Relaxed structures from a DFT study of Os on Mo's site in free-standing monolayer 2H-MoSe2

They can include metastable forms and reference structures, such as a clean host or a free molecule. Learned potentials proposed many of the starting structures, and made any amorphous part.

A slab (Mo35OsSe72, charge +2), relaxed in r2SCAN+rVV10:
108
Lattice="19.822 0 0 -9.911 17.1663 0 0 0 19" pbc="T T F"
Se 3.312 1.911 7.838
Se 6.61 1.911 7.842
Se 9.91 1.911 7.84
Se 13.21 1.912 7.838
Se 16.511 1.913 7.834
Se -1.652 4.767 7.84
Se 1.651 4.767 7.842
Se 4.96 4.769 7.842
Se 8.26 4.769 7.843
Se 11.56 4.77 7.841
Se 14.86 4.77 7.839
Se -3.307 7.625 7.844
Se 0 7.627 7.844
Se 3.306 7.625 7.845
Se 6.609 7.627 7.842
Se 9.91 7.627 7.841
Se 13.211 7.628 7.841
Se -4.96 10.489 7.844
Se -1.654 10.488 7.844
Se 1.654 10.488 7.843
Se 4.96 10.489 7.842
Se 8.261 10.484 7.839
Se 11.561 10.484 7.84
Se 9.912 13.342 7.834
Se -6.608 13.351 7.84
Se -3.305 13.352 7.843
Se 0 13.353 7.842
Se 3.306 13.352 7.84
Se 6.609 13.352 7.836
Se -4.955 16.212 7.84
Se -1.654 16.217 7.843
Se 1.653 16.217 7.841
Se 4.957 16.214 7.835
Se 0.001 1.89 7.862
Se -8.272 16.22 7.862
Se 8.276 16.223 7.861
Os 0.002 0.001 9.498
Mo 3.304 0.004 9.502
Mo 6.601 0.006 9.502
Mo 9.911 0.006 9.5
Mo 13.222 0.006 9.497
Mo 16.521 0.005 9.497
Mo 1.655 2.856 9.502
Mo 4.958 2.863 9.503
Mo 8.26 2.863 9.502
Mo 11.562 2.862 9.5
Mo 14.864 2.862 9.499
Mo 18.167 2.855 9.5
Mo -0.001 5.714 9.502
Mo 3.305 5.712 9.504
Mo 6.609 5.721 9.503
Mo 9.91 5.722 9.502
Mo 13.212 5.722 9.501
Mo 16.515 5.712 9.501
Mo -1.654 8.578 9.502
Mo 1.653 8.578 9.502
Mo 4.96 8.58 9.502
Mo 8.26 8.581 9.502
Mo 11.561 8.581 9.501
Mo 14.861 8.58 9.502
Mo -3.308 11.444 9.501
Mo 0 11.444 9.501
Mo 3.309 11.445 9.5
Mo 6.616 11.447 9.499
Mo 9.91 11.442 9.5
Mo 13.205 11.445 9.501
Mo -4.962 14.308 9.501
Mo -1.654 14.308 9.501
Mo 1.655 14.309 9.499
Mo 4.963 14.31 9.497
Mo 8.265 14.305 9.497
Mo 11.558 14.303 9.499
Se -0.001 1.888 11.137
Se -8.274 16.22 11.137
Se 8.276 16.222 11.133
Se 3.311 1.911 11.166
Se 6.611 1.911 11.163
Se 9.912 1.91 11.161
Se 13.211 1.911 11.159
Se 16.51 1.91 11.162
Se -1.653 4.765 11.162
Se 1.65 4.766 11.164
Se 4.96 4.769 11.165
Se 8.261 4.769 11.163
Se 11.561 4.768 11.161
Se 14.86 4.768 11.161
Se -3.308 7.625 11.16
Se -0.001 7.627 11.161
Se 3.306 7.626 11.16
Se 6.61 7.628 11.163
Se 9.91 7.627 11.162
Se 13.211 7.627 11.162
Se -4.961 10.489 11.159
Se -1.653 10.489 11.16
Se 1.654 10.49 11.159
Se 4.961 10.491 11.158
Se 8.26 10.486 11.161
Se 11.56 10.485 11.161
Se 9.91 13.343 11.164
Se -6.609 13.351 11.161
Se -3.305 13.352 11.16
Se 0.001 13.354 11.158
Se 3.307 13.354 11.156
Se 6.609 13.354 11.159
Se -4.956 16.212 11.163
Se -1.652 16.216 11.159
Se 1.655 16.217 11.156
Se 4.958 16.214 11.158

A slab (Mo35OsSe72), relaxed in r2SCAN+rVV10:
108
Lattice="19.822 0 0 -9.911 17.1663 0 0 0 19" pbc="T T F"
Se 6.643 1.912 7.845
Se 9.926 1.908 7.843
Se 13.218 1.901 7.841
Se 16.527 1.884 7.845
Se 3.377 1.95 7.824
Se -1.63 4.725 7.842
Se 1.669 4.777 7.818
Se 4.978 4.796 7.845
Se 8.276 4.777 7.843
Se 11.575 4.77 7.844
Se 14.878 4.754 7.848
Se -3.302 7.613 7.847
Se 3.305 7.633 7.841
Se 6.616 7.641 7.843
Se 9.919 7.638 7.844
Se 13.219 7.631 7.843
Se -4.968 10.499 7.846
Se -1.663 10.483 7.843
Se 1.638 10.481 7.844
Se 4.942 10.483 7.842
Se 8.256 10.496 7.84
Se 11.556 10.506 7.847
Se -0.014 13.344 7.843
Se 3.279 13.336 7.84
Se 6.572 13.327 7.844
Se -6.634 13.391 7.841
Se -3.319 13.358 7.85
Se 9.895 13.37 7.844
Se 8.151 16.15 7.776
Se -4.939 16.222 7.817
Se -1.647 16.211 7.841
Se 1.639 16.204 7.842
Se 4.917 16.194 7.844
Se 0.069 1.802 7.935
Se -0.002 7.612 7.85
Se -8.317 16.325 7.934
Mo 3.413 0.086 9.499
Mo 14.872 2.839 9.501
Mo 18.184 2.824 9.5
Mo 1.782 2.913 9.499
Mo 5.002 2.887 9.5
Mo 8.286 2.869 9.501
Mo 11.577 2.86 9.501
Mo -3.285 5.696 9.5
Mo 0.014 5.692 9.5
Mo 3.303 5.736 9.5
Mo 6.628 5.74 9.501
Mo 9.925 5.729 9.501
Mo 13.226 5.721 9.501
Mo -1.656 8.574 9.5
Mo 1.651 8.577 9.501
Mo 4.955 8.585 9.501
Mo 8.266 8.595 9.501
Mo 11.568 8.592 9.5
Mo 14.865 8.581 9.5
Mo -3.313 11.444 9.5
Mo -0.013 11.436 9.501
Mo 3.289 11.436 9.501
Mo 6.595 11.43 9.501
Mo -6.62 11.472 9.499
Mo 9.895 11.459 9.5
Mo -4.975 14.331 9.499
Mo -1.657 14.307 9.501
Mo 1.638 14.296 9.502
Mo 4.923 14.286 9.501
Mo 8.208 14.312 9.5
Mo 11.538 14.334 9.499
Os 9.637 17.009 9.499
Mo 6.588 17.118 9.501
Mo -3.292 17.158 9.5
Mo 0.001 17.163 9.501
Mo 3.286 17.161 9.502
Se 0.069 1.801 11.064
Se -8.317 16.325 11.063
Se 3.377 1.949 11.174
Se 6.642 1.912 11.155
Se 9.926 1.908 11.159
Se 13.219 1.901 11.162
Se 16.528 1.884 11.156
Se -1.63 4.725 11.158
Se 1.669 4.776 11.182
Se 4.978 4.795 11.155
Se 8.276 4.777 11.158
Se 11.575 4.77 11.158
Se 14.878 4.754 11.154
Se -3.302 7.613 11.154
Se -0.002 7.612 11.151
Se 3.305 7.633 11.161
Se 6.616 7.641 11.158
Se 9.92 7.638 11.157
Se 13.219 7.631 11.158
Se -4.969 10.499 11.153
Se -1.664 10.483 11.158
Se 1.638 10.481 11.159
Se 4.942 10.483 11.16
Se 8.256 10.496 11.161
Se 11.557 10.507 11.153
Se -0.015 13.344 11.159
Se 3.279 13.336 11.163
Se 6.573 13.327 11.158
Se -6.634 13.392 11.157
Se -3.321 13.358 11.15
Se 9.896 13.37 11.155
Se -4.94 16.222 11.181
Se -1.648 16.211 11.16
Se 1.639 16.204 11.161
Se 4.917 16.194 11.158
Se 8.152 16.15 11.224

A slab (Mo35OsSe72, net moment 2 μB), relaxed in r2SCAN+rVV10:
108
Lattice="19.822 0 0 -9.911 17.1663 0 0 0 19" pbc="T T F"
Se 0.009 1.945 7.844
Se 3.311 1.919 7.842
Se 6.613 1.903 7.845
Se 9.913 1.906 7.842
Se 13.215 1.906 7.843
Se 16.516 1.907 7.844
Se -1.651 4.779 7.841
Se 1.656 4.791 7.835
Se 4.96 4.771 7.843
Se 8.261 4.767 7.843
Se 11.564 4.767 7.843
Se 14.867 4.769 7.843
Se -3.304 7.633 7.843
Se 0 7.637 7.842
Se 3.306 7.634 7.842
Se 6.609 7.628 7.842
Se 9.913 7.628 7.843
Se 13.216 7.628 7.842
Se -4.955 10.492 7.842
Se -1.652 10.493 7.841
Se 1.651 10.491 7.842
Se 4.953 10.486 7.842
Se 8.258 10.483 7.843
Se 11.569 10.487 7.845
Se 3.299 13.348 7.843
Se 6.591 13.336 7.833
Se 9.906 13.337 7.839
Se -6.602 13.355 7.826
Se -3.305 13.352 7.848
Se -0.001 13.351 7.841
Se -4.951 16.205 7.823
Se -1.65 16.211 7.843
Se 1.651 16.211 7.843
Se 4.949 16.206 7.84
Se 8.243 16.189 7.854
Se -8.349 16.267 7.937
Mo 3.365 0.015 9.5
Mo 9.912 -0.001 9.5
Os 19.671 0.103 9.5
Mo -1.653 2.877 9.5
Mo 1.681 2.903 9.5
Mo 4.965 2.865 9.5
Mo 8.263 2.859 9.5
Mo 11.564 2.86 9.5
Mo 14.867 2.862 9.5
Mo -3.304 5.725 9.5
Mo 0.003 5.731 9.5
Mo 3.305 5.729 9.5
Mo 6.611 5.723 9.5
Mo 9.913 5.721 9.5
Mo 13.216 5.721 9.5
Mo -4.955 8.584 9.5
Mo -1.652 8.587 9.5
Mo 1.654 8.586 9.5
Mo 4.957 8.582 9.5
Mo 8.26 8.579 9.5
Mo 11.566 8.58 9.5
Mo -3.303 11.442 9.5
Mo -0.001 11.445 9.5
Mo 3.303 11.441 9.5
Mo 6.601 11.44 9.5
Mo 9.912 11.433 9.5
Mo -6.601 11.452 9.5
Mo 8.241 14.25 9.5
Mo 11.571 14.247 9.5
Mo -4.963 14.311 9.5
Mo -1.649 14.306 9.5
Mo 1.649 14.304 9.5
Mo 4.952 14.299 9.5
Mo -3.305 17.156 9.5
Mo 3.303 17.163 9.5
Mo 6.592 17.159 9.5
Se 8.244 16.189 11.146
Se -8.349 16.267 11.063
Se 0.009 1.945 11.155
Se 3.311 1.919 11.158
Se 6.613 1.903 11.155
Se 9.913 1.906 11.158
Se 13.215 1.906 11.156
Se 16.516 1.907 11.156
Se -1.651 4.779 11.159
Se 1.656 4.791 11.165
Se 4.96 4.771 11.157
Se 8.261 4.767 11.157
Se 11.564 4.767 11.157
Se 14.867 4.769 11.157
Se -3.304 7.633 11.157
Se 0 7.637 11.157
Se 3.306 7.634 11.158
Se 6.609 7.628 11.158
Se 9.913 7.628 11.157
Se 13.216 7.628 11.157
Se -4.955 10.491 11.157
Se -1.652 10.493 11.158
Se 1.651 10.491 11.158
Se 4.953 10.486 11.158
Se 8.258 10.483 11.157
Se 11.569 10.487 11.155
Se 3.299 13.348 11.157
Se 6.591 13.337 11.167
Se 9.906 13.337 11.161
Se -6.602 13.355 11.174
Se -3.305 13.352 11.152
Se -0.001 13.351 11.158
Se -4.951 16.205 11.177
Se -1.65 16.211 11.157
Se 1.651 16.211 11.157
Se 4.949 16.207 11.16

A slab (Mo35OsSe72, charge +1, net moment 1 μB), relaxed in r2SCAN+rVV10:
108
Lattice="19.822 0 0 -9.911 17.1663 0 0 0 19" pbc="T T F"
Se 3.305 1.898 7.84
Se 6.609 1.906 7.839
Se 9.904 1.909 7.84
Se 13.196 1.912 7.841
Se 16.482 1.927 7.832
Se 1.641 4.745 7.841
Se -1.659 4.777 7.826
Se 4.953 4.762 7.843
Se 8.254 4.77 7.841
Se 11.554 4.773 7.841
Se 14.853 4.781 7.841
Se -3.306 7.629 7.841
Se 0.002 7.621 7.845
Se 3.305 7.619 7.844
Se 6.607 7.629 7.841
Se 9.907 7.632 7.841
Se 13.209 7.633 7.84
Se -4.951 10.485 7.841
Se -1.646 10.485 7.842
Se 1.659 10.486 7.842
Se 4.965 10.494 7.844
Se 8.263 10.495 7.843
Se 11.564 10.489 7.839
Se -6.589 13.337 7.841
Se -3.291 13.344 7.84
Se 0.007 13.348 7.842
Se 3.312 13.353 7.845
Se 6.622 13.371 7.841
Se 9.919 13.354 7.84
Se -8.205 16.181 7.821
Se -4.934 16.203 7.841
Se -1.645 16.21 7.841
Se 1.65 16.214 7.841
Se 4.943 16.213 7.826
Se -0.032 1.847 7.898
Se 8.295 16.27 7.898
Mo 6.615 0 9.5
Mo 9.911 0.002 9.5
Mo 13.212 0 9.499
Mo 16.454 0.038 9.5
Mo 1.651 2.84 9.5
Mo 4.956 2.851 9.5
Mo 8.254 2.862 9.5
Mo 11.55 2.866 9.5
Mo 14.842 2.874 9.499
Mo 18.104 2.896 9.5
Mo -3.306 5.723 9.499
Mo -0.007 5.705 9.5
Mo 3.296 5.704 9.5
Mo 6.604 5.721 9.5
Mo 9.904 5.725 9.5
Mo 13.204 5.73 9.5
Mo -1.652 8.578 9.499
Mo 1.656 8.577 9.5
Mo 4.959 8.58 9.5
Mo 8.257 8.586 9.5
Mo 11.559 8.586 9.5
Mo 14.864 8.581 9.5
Mo -6.605 11.437 9.5
Mo -3.298 11.439 9.5
Mo 0.007 11.44 9.499
Mo 3.311 11.443 9.5
Mo 9.919 11.448 9.5
Mo 6.618 11.459 9.5
Mo -8.235 14.305 9.5
Mo -4.941 14.297 9.5
Mo -1.645 14.302 9.5
Mo 1.656 14.307 9.499
Mo 4.966 14.319 9.5
Mo 8.276 14.316 9.5
Os -9.763 17.081 9.5
Mo -6.594 17.145 9.5
Se -0.033 1.847 11.102
Se 8.295 16.27 11.102
Se 3.305 1.898 11.159
Se 6.609 1.906 11.16
Se 9.905 1.909 11.159
Se 13.196 1.912 11.158
Se 16.482 1.927 11.167
Se 1.641 4.745 11.159
Se -1.659 4.778 11.173
Se 4.953 4.762 11.157
Se 8.254 4.77 11.158
Se 11.554 4.773 11.158
Se 14.853 4.781 11.158
Se -3.306 7.629 11.158
Se 0.002 7.621 11.154
Se 3.305 7.619 11.155
Se 6.607 7.629 11.159
Se 9.907 7.632 11.158
Se 13.209 7.633 11.159
Se -4.951 10.485 11.158
Se -1.646 10.485 11.157
Se 1.659 10.486 11.157
Se 4.965 10.494 11.155
Se 8.263 10.495 11.157
Se 11.564 10.489 11.16
Se -6.589 13.337 11.159
Se -3.291 13.344 11.159
Se 0.008 13.348 11.157
Se 3.311 13.353 11.154
Se 6.621 13.371 11.159
Se 9.919 13.354 11.16
Se -8.205 16.181 11.179
Se -4.933 16.203 11.159
Se -1.645 16.21 11.158
Se 1.65 16.214 11.158
Se 4.943 16.213 11.173

A slab (Mo35OsSe72, charge +2), relaxed in HSE06:
108
Lattice="19.6876 0 0 -9.8438 17.05 0 0 0 19" pbc="T T F"
Se 3.289 1.899 7.844
Se 6.565 1.898 7.848
Se 9.843 1.898 7.848
Se 13.122 1.899 7.847
Se 16.4 1.899 7.843
Se -1.641 4.736 7.847
Se 1.64 4.737 7.848
Se 4.926 4.737 7.849
Se 8.204 4.737 7.849
Se 11.482 4.737 7.848
Se 14.76 4.737 7.847
Se 6.565 7.576 7.848
Se 9.843 7.575 7.848
Se 13.122 7.576 7.848
Se 8.205 10.414 7.847
Se 11.482 10.414 7.847
Se -6.561 13.259 7.847
Se -3.281 13.26 7.85
Se 0.001 13.262 7.85
Se 3.283 13.262 7.849
Se 6.564 13.262 7.845
Se 9.845 13.252 7.842
Se -4.92 16.102 7.847
Se 1.642 16.107 7.85
Se 4.923 16.104 7.845
Se 0.002 1.88 7.868
Se -3.284 7.575 7.851
Se 0 7.577 7.85
Se 3.284 7.574 7.851
Se -4.926 10.418 7.851
Se -1.642 10.418 7.85
Se 1.643 10.418 7.85
Se 4.926 10.418 7.85
Se -8.214 16.109 7.868
Se -1.641 16.106 7.851
Se 8.218 16.111 7.868
Os 0.003 0 9.499
Mo 3.279 0.002 9.501
Mo 6.557 0.005 9.501
Mo 9.844 0.005 9.501
Mo 13.133 0.006 9.5
Mo 16.411 0.003 9.499
Mo 1.642 2.838 9.501
Mo 4.923 2.842 9.502
Mo 8.203 2.843 9.502
Mo 11.484 2.843 9.501
Mo 14.764 2.843 9.5
Mo 18.047 2.837 9.5
Mo -0.001 5.677 9.502
Mo 3.282 5.674 9.502
Mo 6.564 5.683 9.502
Mo 9.843 5.683 9.502
Mo 13.123 5.683 9.501
Mo 16.404 5.674 9.501
Mo -1.643 8.521 9.502
Mo 1.642 8.521 9.502
Mo 4.927 8.523 9.501
Mo 8.204 8.523 9.501
Mo 11.483 8.523 9.501
Mo 14.76 8.522 9.501
Mo -3.285 11.366 9.501
Mo 0.001 11.366 9.501
Mo 3.286 11.368 9.5
Mo 6.571 11.371 9.5
Mo 9.843 11.365 9.5
Mo 13.116 11.369 9.501
Mo -4.926 14.21 9.501
Mo -1.642 14.211 9.501
Mo 1.644 14.212 9.5
Mo 4.929 14.213 9.499
Mo 8.209 14.21 9.499
Mo 11.481 14.209 9.5
Se 0.001 1.878 11.132
Se -8.215 16.109 11.132
Se 8.219 16.111 11.13
Se 3.289 1.898 11.158
Se 6.565 1.897 11.155
Se 9.844 1.897 11.154
Se 13.122 1.898 11.153
Se 16.399 1.898 11.157
Se -1.642 4.735 11.155
Se 1.64 4.736 11.155
Se 4.926 4.737 11.155
Se 8.204 4.737 11.155
Se 11.482 4.737 11.154
Se 14.761 4.737 11.154
Se -3.285 7.574 11.152
Se 0 7.577 11.153
Se 3.284 7.575 11.152
Se 6.565 7.576 11.155
Se 9.843 7.575 11.154
Se 13.122 7.576 11.155
Se -4.926 10.418 11.152
Se -1.642 10.418 11.152
Se 1.643 10.419 11.152
Se 4.927 10.42 11.151
Se 8.205 10.415 11.154
Se 11.482 10.415 11.154
Se -6.562 13.26 11.154
Se -3.281 13.261 11.153
Se 0.002 13.263 11.152
Se 3.284 13.263 11.151
Se 6.564 13.263 11.153
Se 9.844 13.252 11.157
Se -4.921 16.102 11.155
Se -1.641 16.106 11.151
Se 1.643 16.107 11.15
Se 4.923 16.104 11.153

A slab (Mo35OsSe72, charge +1, net moment 1 μB), relaxed in HSE06:
108
Lattice="19.6876 0 0 -9.8438 17.05 0 0 0 19" pbc="T T F"
Se 3.282 1.885 7.848
Se 6.564 1.893 7.846
Se 9.836 1.897 7.848
Se 13.105 1.9 7.849
Se 16.369 1.916 7.84
Se -1.649 4.747 7.833
Se 1.63 4.714 7.848
Se 8.198 4.738 7.849
Se 11.475 4.742 7.848
Se 14.751 4.75 7.849
Se -3.284 7.579 7.848
Se 6.562 7.578 7.848
Se 9.839 7.581 7.849
Se 13.119 7.583 7.848
Se -4.916 10.414 7.849
Se -1.633 10.414 7.849
Se 1.648 10.415 7.849
Se 11.486 10.419 7.846
Se -6.541 13.245 7.848
Se -3.267 13.253 7.847
Se 0.009 13.257 7.849
Se 6.576 13.281 7.848
Se 9.852 13.265 7.848
Se -8.142 16.067 7.824
Se -4.897 16.092 7.848
Se -1.633 16.1 7.849
Se 1.639 16.104 7.849
Se 4.908 16.104 7.833
Se -0.033 1.833 7.906
Se 4.919 4.73 7.851
Se 0.002 7.569 7.853
Se 3.283 7.568 7.851
Se 4.931 10.423 7.851
Se 8.207 10.425 7.851
Se 3.29 13.263 7.853
Se 8.239 16.162 7.906
Mo 6.571 0 9.5
Mo 9.844 0.002 9.5
Mo 13.121 0.001 9.5
Mo 16.342 0.038 9.5
Mo 1.638 2.822 9.5
Mo 4.921 2.831 9.5
Mo 8.197 2.843 9.5
Mo 11.471 2.847 9.5
Mo 14.74 2.856 9.5
Mo 17.982 2.877 9.5
Mo -3.284 5.686 9.5
Mo -0.006 5.666 9.5
Mo 3.272 5.667 9.5
Mo 6.558 5.683 9.5
Mo 9.837 5.687 9.5
Mo 13.114 5.692 9.5
Mo -1.64 8.52 9.5
Mo 1.645 8.519 9.5
Mo 4.926 8.523 9.5
Mo 8.201 8.529 9.5
Mo 11.48 8.53 9.5
Mo 14.764 8.524 9.5
Mo -6.558 11.359 9.5
Mo -3.274 11.362 9.5
Mo 0.008 11.362 9.5
Mo 3.289 11.366 9.5
Mo 6.572 11.383 9.5
Mo 9.853 11.372 9.5
Mo -8.176 14.209 9.5
Mo -4.905 14.198 9.5
Mo -1.633 14.205 9.5
Mo 1.645 14.211 9.5
Mo 4.933 14.222 9.5
Mo 8.219 14.221 9.5
Os -9.687 16.96 9.5
Mo -6.55 17.025 9.5
Se -0.033 1.833 11.094
Se 4.919 4.73 11.149
Se 0.003 7.569 11.147
Se 3.283 7.568 11.149
Se 4.931 10.423 11.149
Se 8.207 10.425 11.149
Se 3.29 13.263 11.147
Se 8.24 16.162 11.094
Se 3.282 1.885 11.152
Se 6.563 1.893 11.154
Se 9.836 1.897 11.152
Se 13.105 1.9 11.151
Se 16.369 1.916 11.16
Se -1.649 4.747 11.167
Se 1.631 4.714 11.152
Se 8.198 4.738 11.151
Se 11.474 4.742 11.152
Se 14.751 4.75 11.151
Se -3.284 7.579 11.152
Se 6.562 7.578 11.152
Se 9.839 7.581 11.151
Se 13.119 7.583 11.152
Se -4.916 10.414 11.152
Se -1.633 10.414 11.151
Se 1.648 10.415 11.151
Se 11.486 10.419 11.154
Se -6.541 13.245 11.152
Se -3.267 13.253 11.153
Se 0.008 13.257 11.151
Se 6.576 13.281 11.152
Se 9.852 13.265 11.152
Se -8.142 16.067 11.176
Se -4.897 16.092 11.152
Se -1.633 16.1 11.152
Se 1.639 16.104 11.152
Se 4.908 16.104 11.167

A slab (Mo35OsSe72, net moment 2 μB), relaxed in HSE06:
108
Lattice="19.6876 0 0 -9.8438 17.05 0 0 0 19" pbc="T T F"
Se 9.845 1.893 7.849
Se -1.643 4.75 7.848
Se 1.644 4.761 7.843
Se -3.282 7.582 7.85
Se 0 7.586 7.849
Se 3.283 7.582 7.849
Se 6.564 7.576 7.849
Se 13.126 7.577 7.849
Se -4.92 10.42 7.849
Se -1.64 10.421 7.848
Se 1.64 10.42 7.849
Se 4.919 10.415 7.849
Se 6.544 13.246 7.841
Se 9.836 13.247 7.849
Se -6.553 13.261 7.83
Se 0 13.26 7.848
Se -4.912 16.092 7.827
Se -1.638 16.1 7.849
Se 1.639 16.101 7.849
Se 4.912 16.097 7.847
Se 0.006 1.938 7.851
Se 3.285 1.907 7.851
Se 6.568 1.889 7.852
Se 13.124 1.894 7.851
Se 16.402 1.896 7.852
Se 4.926 4.738 7.85
Se 8.204 4.735 7.85
Se 11.484 4.736 7.85
Se 14.765 4.738 7.85
Se 9.845 7.576 7.85
Se 8.202 10.413 7.85
Se 11.491 10.416 7.852
Se -3.281 13.261 7.855
Se 3.276 13.257 7.85
Se 8.182 16.079 7.859
Se -8.296 16.159 7.947
Mo 3.35 0.008 9.5
Mo 9.845 -0.001 9.5
Os 19.527 0.108 9.5
Mo 4.931 2.845 9.5
Mo 8.207 2.839 9.5
Mo 11.484 2.841 9.5
Mo 14.764 2.843 9.5
Mo -1.643 2.862 9.5
Mo 1.662 2.885 9.5
Mo -3.283 5.689 9.5
Mo 0.001 5.694 9.5
Mo 3.282 5.691 9.5
Mo 6.564 5.684 9.5
Mo 9.844 5.682 9.5
Mo 13.125 5.683 9.5
Mo -4.922 8.526 9.5
Mo -1.641 8.529 9.5
Mo 1.642 8.528 9.5
Mo 4.923 8.524 9.5
Mo 8.203 8.521 9.5
Mo 11.487 8.522 9.5
Mo -6.554 11.372 9.5
Mo -3.279 11.363 9.5
Mo 0 11.367 9.5
Mo 3.28 11.363 9.5
Mo 6.556 11.362 9.5
Mo 9.845 11.355 9.5
Mo 11.501 14.148 9.5
Mo -4.927 14.212 9.5
Mo -1.636 14.208 9.5
Mo 1.638 14.207 9.5
Mo 4.917 14.203 9.5
Mo 8.182 14.159 9.5
Mo -3.28 17.038 9.5
Mo 3.279 17.047 9.5
Mo 6.544 17.042 9.5
Se 0.006 1.938 11.149
Se 3.285 1.907 11.149
Se 6.568 1.889 11.148
Se 13.124 1.894 11.149
Se 16.402 1.896 11.148
Se 4.926 4.738 11.15
Se 8.204 4.735 11.15
Se 11.484 4.736 11.15
Se 14.765 4.738 11.15
Se 9.845 7.576 11.15
Se 8.202 10.413 11.149
Se 11.491 10.416 11.148
Se -3.281 13.261 11.145
Se 3.276 13.257 11.15
Se 8.182 16.079 11.141
Se -8.296 16.159 11.053
Se 9.845 1.893 11.151
Se -1.643 4.75 11.152
Se 1.644 4.761 11.157
Se -3.282 7.582 11.15
Se 0 7.586 11.151
Se 3.283 7.582 11.151
Se 6.564 7.576 11.151
Se 13.126 7.577 11.151
Se -4.92 10.42 11.151
Se -1.64 10.421 11.152
Se 1.64 10.42 11.151
Se 4.919 10.415 11.151
Se 6.544 13.246 11.159
Se 9.836 13.247 11.151
Se -6.553 13.261 11.17
Se 0 13.26 11.152
Se -4.912 16.092 11.173
Se -1.637 16.1 11.151
Se 1.639 16.101 11.15
Se 4.912 16.097 11.153

A slab (Mo35OsSe72), relaxed in HSE06:
108
Lattice="19.6876 0 0 -9.8438 17.05 0 0 0 19" pbc="T T F"
Se 9.843 1.894 7.849
Se -1.645 4.751 7.848
Se 1.642 4.762 7.843
Se -3.283 7.583 7.849
Se -0.001 7.587 7.849
Se 3.283 7.582 7.849
Se 6.563 7.576 7.849
Se 13.125 7.578 7.849
Se -4.919 10.419 7.849
Se -1.639 10.421 7.848
Se 1.64 10.42 7.849
Se 4.919 10.415 7.849
Se 6.543 13.247 7.841
Se -6.549 13.26 7.829
Se 0.001 13.259 7.848
Se 9.835 13.251 7.849
Se -4.908 16.089 7.825
Se -1.636 16.1 7.849
Se 1.639 16.101 7.849
Se 4.912 16.099 7.847
Se 0.002 1.937 7.852
Se 3.28 1.906 7.853
Se 6.566 1.888 7.853
Se 13.122 1.895 7.851
Se 16.398 1.898 7.85
Se 4.924 4.737 7.851
Se 8.202 4.735 7.851
Se 11.482 4.736 7.85
Se 14.763 4.739 7.85
Se 9.844 7.577 7.85
Se 8.202 10.415 7.851
Se 11.491 10.418 7.852
Se -3.278 13.259 7.855
Se 3.276 13.258 7.85
Se 8.183 16.082 7.862
Se -8.293 16.158 7.946
Mo 3.357 0.001 9.5
Mo 9.846 -0.001 9.5
Os 19.531 0.109 9.5
Mo 4.929 2.844 9.5
Mo 8.205 2.839 9.5
Mo 11.482 2.842 9.5
Mo 14.762 2.844 9.5
Mo -1.649 2.862 9.5
Mo 1.653 2.886 9.5
Mo -3.284 5.69 9.5
Mo 0 5.695 9.5
Mo 3.28 5.691 9.5
Mo 6.563 5.684 9.5
Mo 9.843 5.683 9.5
Mo 13.123 5.684 9.5
Mo -4.922 8.526 9.5
Mo -1.641 8.529 9.5
Mo 1.642 8.528 9.5
Mo 4.923 8.524 9.5
Mo 8.202 8.522 9.5
Mo 11.486 8.523 9.5
Mo -6.553 11.372 9.5
Mo -3.278 11.362 9.5
Mo 0.001 11.367 9.5
Mo 3.28 11.364 9.5
Mo 6.555 11.363 9.5
Mo 9.845 11.357 9.5
Mo 11.507 14.146 9.5
Mo -4.924 14.21 9.5
Mo -1.634 14.207 9.5
Mo 1.638 14.207 9.5
Mo 4.916 14.204 9.5
Mo 8.179 14.163 9.5
Mo -3.279 17.037 9.5
Mo 3.278 17.048 9.5
Mo 6.543 17.046 9.5
Se 0.002 1.937 11.148
Se 3.28 1.906 11.147
Se 6.566 1.888 11.147
Se 13.122 1.895 11.149
Se 16.398 1.898 11.15
Se 4.924 4.737 11.149
Se 8.202 4.735 11.149
Se 11.482 4.737 11.15
Se 14.763 4.739 11.15
Se 9.844 7.577 11.15
Se 8.202 10.414 11.149
Se 11.491 10.418 11.148
Se -3.278 13.259 11.145
Se 3.276 13.258 11.15
Se 8.183 16.082 11.138
Se -8.293 16.157 11.054
Se 9.843 1.894 11.151
Se -1.645 4.751 11.152
Se 1.642 4.762 11.157
Se -3.283 7.583 11.151
Se -0.001 7.587 11.151
Se 3.283 7.582 11.151
Se 6.563 7.576 11.151
Se 13.125 7.578 11.15
Se -4.919 10.419 11.151
Se -1.639 10.421 11.152
Se 1.64 10.42 11.151
Se 4.919 10.415 11.151
Se 6.543 13.247 11.159
Se -6.549 13.26 11.171
Se 0.001 13.259 11.152
Se 9.835 13.251 11.151
Se -4.908 16.089 11.175
Se -1.636 16.1 11.151
Se 1.639 16.101 11.151
Se 4.912 16.099 11.153
